Relaxed surfaces of TiNb5C4 (C2/m)

Miller indices refer to the conventional cell with roughly a = 10.5 Å, b = 3.1 Å, c = 8.7 Å, beta = 114.4°. A slab's termination, or an adsorbate's site, needn't be the most stable one. Unless it was free, the lattice is the bulk crystal's, which may come from another functional.

A (10-2) slab (16 C, 20 Nb and 4 Ti atoms), relaxed in RPBE:
40
Lattice="3.1567 0 0 0 18.9335 0 0 0 21.4749" pbc="T T F"
C 1.578 1.569 7.264
C 1.578 7.933 7.325
C 1.578 17.304 7.301
C 1.578 11.06 7.358
Nb 0 2.977 7.459
Nb 0 6.536 7.491
Nb 0 15.897 7.528
Ti 0 9.499 7.581
Nb 0 12.457 7.557
Nb 0 18.903 7.551
Nb 1.578 1.643 9.627
C 0 3.148 9.566
Nb 1.578 4.737 9.6
C 0 6.331 9.603
C 0 15.732 9.622
Nb 1.578 7.832 9.668
Nb 1.578 11.139 9.702
C 0 12.658 9.658
Ti 1.578 14.199 9.663
Nb 1.578 17.256 9.662
Ti 0 0.003 11.812
C 1.578 1.543 11.817
Nb 0 3.062 11.773
Nb 0 6.369 11.807
Nb 0 12.558 11.848
Nb 0 15.879 11.813
C 1.578 7.87 11.872
Nb 0 9.465 11.875
C 1.578 11.054 11.908
C 1.578 17.403 11.852
Nb 1.578 1.744 13.918
Ti 1.578 4.702 13.894
Nb 1.578 14.231 13.924
Nb 1.578 17.237 13.947
Nb 1.578 7.665 13.984
Nb 1.578 11.224 14.016
C 0 3.141 14.116
C 0 6.269 14.15
C 0 12.632 14.211
C 0 15.831 14.174

A (10-2) slab with CO added as an adsorbate (33 C, 40 Nb, 1 O and 8 Ti atoms), relaxed in RPBE with the first 40 atoms held:
82
Lattice="6.3135 0 0 0 18.9335 0 0 0 21.4749" pbc="T T F"
C 1.578 1.569 6.014
C 4.735 1.569 6.014
C 1.578 7.933 6.075
C 4.735 7.933 6.075
C 1.578 11.06 6.108
C 4.735 11.06 6.108
C 1.578 17.304 6.051
C 4.735 17.304 6.051
Nb 0 2.977 6.209
Nb 3.157 2.977 6.209
Nb 0 6.536 6.241
Nb 3.157 6.536 6.241
Ti 0 9.499 6.331
Ti 3.157 9.499 6.331
Nb 0 12.457 6.307
Nb 3.157 12.457 6.307
Nb 0 15.897 6.278
Nb 3.157 15.897 6.278
Nb 0 18.903 6.301
Nb 3.157 18.903 6.301
C 0 3.148 8.316
C 3.157 3.148 8.316
Nb 1.578 4.737 8.35
Nb 4.735 4.737 8.35
Nb 1.578 1.643 8.377
Nb 4.735 1.643 8.377
C 0 6.331 8.353
C 3.157 6.331 8.353
Nb 1.578 7.832 8.418
Nb 4.735 7.832 8.418
C 0 12.658 8.408
C 3.157 12.658 8.408
Ti 1.578 14.199 8.413
Ti 4.735 14.199 8.413
C 0 15.732 8.372
C 3.157 15.732 8.372
Nb 1.578 17.256 8.412
Nb 4.735 17.256 8.412
Nb 1.578 11.139 8.452
Nb 4.735 11.139 8.452
Nb 0.008 3.068 10.511
Nb 3.154 3.058 10.533
Ti 3.154 0.003 10.594
C 4.746 1.542 10.563
C 1.579 1.554 10.588
Nb 3.154 6.368 10.554
Nb 6.311 6.373 10.554
C 1.576 7.869 10.62
C 4.732 7.869 10.619
Nb 3.153 9.461 10.623
Nb 6.312 9.46 10.625
Nb 6.312 12.546 10.592
Nb 3.153 12.552 10.594
Nb 0.009 15.872 10.555
Nb 3.155 15.881 10.571
C 1.58 17.395 10.622
C 4.748 17.408 10.598
Ti 0.025 0.006 10.678
C 1.576 11.045 10.653
C 4.732 11.047 10.653
Ti 1.585 4.694 12.629
Ti 4.716 4.702 12.628
Nb 4.719 14.219 12.644
Nb 1.53 1.717 12.724
Nb 4.764 1.737 12.658
Nb 1.575 7.671 12.732
Nb 4.73 7.672 12.731
Nb 1.584 14.227 12.65
Nb 4.767 17.238 12.686
C 0.001 3.187 12.82
Nb 1.574 11.203 12.76
Nb 4.73 11.203 12.758
Nb 1.533 17.259 12.752
C 3.132 3.157 12.873
C 3.153 6.28 12.889
C 6.309 6.285 12.887
C 3.153 12.61 12.948
C 6.309 12.609 12.94
C 0.002 15.782 12.885
C 3.137 15.807 12.923
C 6.2 0.017 13.035
O 1.025 0.022 13.961

A (10-2) slab with CO added as an adsorbate (33 C, 40 Nb, 1 O and 8 Ti atoms), relaxed in RPBE with the first 40 atoms held:
82
Lattice="6.3135 0 0 0 18.9335 0 0 0 21.4749" pbc="T T F"
C 1.578 1.569 6.014
C 4.735 1.569 6.014
C 1.578 7.933 6.075
C 4.735 7.933 6.075
C 1.578 11.06 6.108
C 4.735 11.06 6.108
C 1.578 17.304 6.051
C 4.735 17.304 6.051
Nb 0 2.977 6.209
Nb 3.157 2.977 6.209
Nb 0 6.536 6.241
Nb 3.157 6.536 6.241
Ti 0 9.499 6.331
Ti 3.157 9.499 6.331
Nb 0 12.457 6.307
Nb 3.157 12.457 6.307
Nb 0 15.897 6.278
Nb 3.157 15.897 6.278
Nb 0 18.903 6.301
Nb 3.157 18.903 6.301
C 0 3.148 8.316
C 3.157 3.148 8.316
Nb 1.578 4.737 8.35
Nb 4.735 4.737 8.35
Nb 1.578 1.643 8.377
Nb 4.735 1.643 8.377
C 0 6.331 8.353
C 3.157 6.331 8.353
Nb 1.578 7.832 8.418
Nb 4.735 7.832 8.418
C 0 12.658 8.408
C 3.157 12.658 8.408
Ti 1.578 14.199 8.413
Ti 4.735 14.199 8.413
C 0 15.732 8.372
C 3.157 15.732 8.372
Nb 1.578 17.256 8.412
Nb 4.735 17.256 8.412
Nb 1.578 11.139 8.452
Nb 4.735 11.139 8.452
Nb 3.153 3.069 10.522
Nb 6.311 3.063 10.52
Nb 0.008 6.37 10.545
Ti 3.153 0.006 10.568
Ti 6.312 0.007 10.568
C 1.576 1.546 10.565
C 4.732 1.547 10.565
Nb 3.155 6.377 10.567
C 1.582 7.864 10.638
C 4.743 7.872 10.61
Nb 3.152 9.462 10.632
C 4.744 11.047 10.645
Nb 0.008 12.558 10.59
Nb 3.157 12.55 10.605
Nb 3.152 15.879 10.56
Nb 6.312 15.884 10.557
C 1.576 17.411 10.599
C 4.732 17.407 10.599
Nb 0.015 9.461 10.717
C 1.583 11.057 10.672
Ti 1.582 4.725 12.641
Ti 4.716 4.719 12.633
Nb 4.717 14.224 12.647
Nb 1.574 1.753 12.665
Nb 4.73 1.753 12.665
Nb 4.767 7.704 12.718
Nb 4.768 11.191 12.748
Nb 1.58 14.221 12.657
Nb 1.572 17.243 12.691
Nb 4.731 17.24 12.69
Nb 1.535 7.715 12.782
Nb 1.539 11.18 12.81
C 3.152 3.146 12.861
C 6.309 3.144 12.856
C 0.001 6.249 12.853
C 3.13 6.275 12.905
C 0.001 12.654 12.918
C 3.152 15.836 12.914
C 6.309 15.832 12.906
C 3.135 12.632 12.956
C 6.189 9.45 13.119
O 1.041 9.447 13.998
